Relaxed crystal structures

PdBe2 (Fd-3m), relaxed in LDA:
{"group": "Fd-3m", "origin": 2, "cell": {"a": 6.125}, "sites": [["Pd", "8a", 0.125, 0.125, 0.125], ["Be", "16d", 0.5, 0.5, 0.5]]}

Pd2Be3Si (R-3m), relaxed in r2SCAN:
{"group": "R-3m", "cell": {"a": 4.458, "c": 11.225}, "sites": [["Pd", "6c", 0, 0, 0.3766], ["Si", "3a", 0, 0, 0], ["Be", "9d", 0.5, 0, 0.5]]}

PdBeSi (P4/nmm), relaxed in LDA:
{"group": "P4/nmm", "origin": 2, "cell": {"a": 3.546, "c": 5.848}, "sites": [["Be", "2a", 0.75, 0.25, 0], ["Pd", "2c", 0.25, 0.25, 0.269], ["Si", "2c", 0.25, 0.25, 0.6929]]}

Pd2AuBe3 (P-3m1), relaxed in r2SCAN:
{"group": "P-3m1", "cell": {"a": 4.037, "c": 4.963}, "sites": [["Au", "1a", 0, 0, 0], ["Pd", "2d", "1/3", "2/3", 0.3344], ["Be", "1b", 0, 0, 0.5], ["Be", "2d", "1/3", "2/3", 0.819]]}

Pd2BeSi (P21), relaxed in r2SCAN:
{"group": "P2_1", "cell": {"a": 4.659, "b": 4.677, "c": 4.643, "beta": 90.58}, "sites": [["Pd", "2a", 0.1445, 0.145, 0.8975], ["Pd", "2a", 0.3525, 0.8514, 0.3928], ["Be", "2a", 0.8527, 0.845, 0.5792], ["Si", "2a", 0.6683, 0.1548, 0.1124]]}

NaPd3B2 (P6/mmm), relaxed in r2SCAN:
{"group": "P6/mmm", "cell": {"a": 5.507, "c": 3.064}, "sites": [["Na", "1a", 0, 0, 0], ["B", "2c", "1/3", "2/3", 0], ["Pd", "3g", 0.5, 0, 0.5]]}

Pd4Be3Si (R3), relaxed in r2SCAN:
{"group": "R3", "cell": {"a": 6.464, "c": 8.021}, "sites": [["Pd", "3a", 0, 0, 0.148], ["Pd", "9b", 0.0674, 0.6338, 0.2811], ["Si", "3a", 0, 0, 0.8437], ["Be", "9b", 0.5913, 0.7081, 0.05]]}

Pd4Be7Si (R-3m), relaxed in r2SCAN:
{"group": "R-3m", "cell": {"a": 4.435, "c": 21.897}, "sites": [["Si", "3a", 0, 0, 0], ["Be", "3b", 0, 0, 0.5], ["Pd", "6c", 0, 0, 0.1876], ["Pd", "6c", 0, 0, 0.3125], ["Be", "18h", 0.4997, 0.5003, 0.2461]]}

Pd2Be3B (R-3m), relaxed in LDA:
{"group": "R-3m", "cell": {"a": 4.35, "c": 10.075}, "sites": [["Pd", "6c", 0, 0, 0.3705], ["B", "3a", 0, 0, 0], ["Be", "9d", 0.5, 0, 0.5]]}

Pd4Be7Si (P-3m1), relaxed in r2SCAN:
{"group": "P-3m1", "cell": {"a": 4.446, "c": 7.259}, "sites": [["Si", "1a", 0, 0, 0], ["Be", "1b", 0, 0, 0.5], ["Pd", "2d", "1/3", "2/3", 0.0565], ["Pd", "2d", "1/3", "2/3", 0.4366], ["Be", "6i", 0.8309, 0.1691, 0.2613]]}
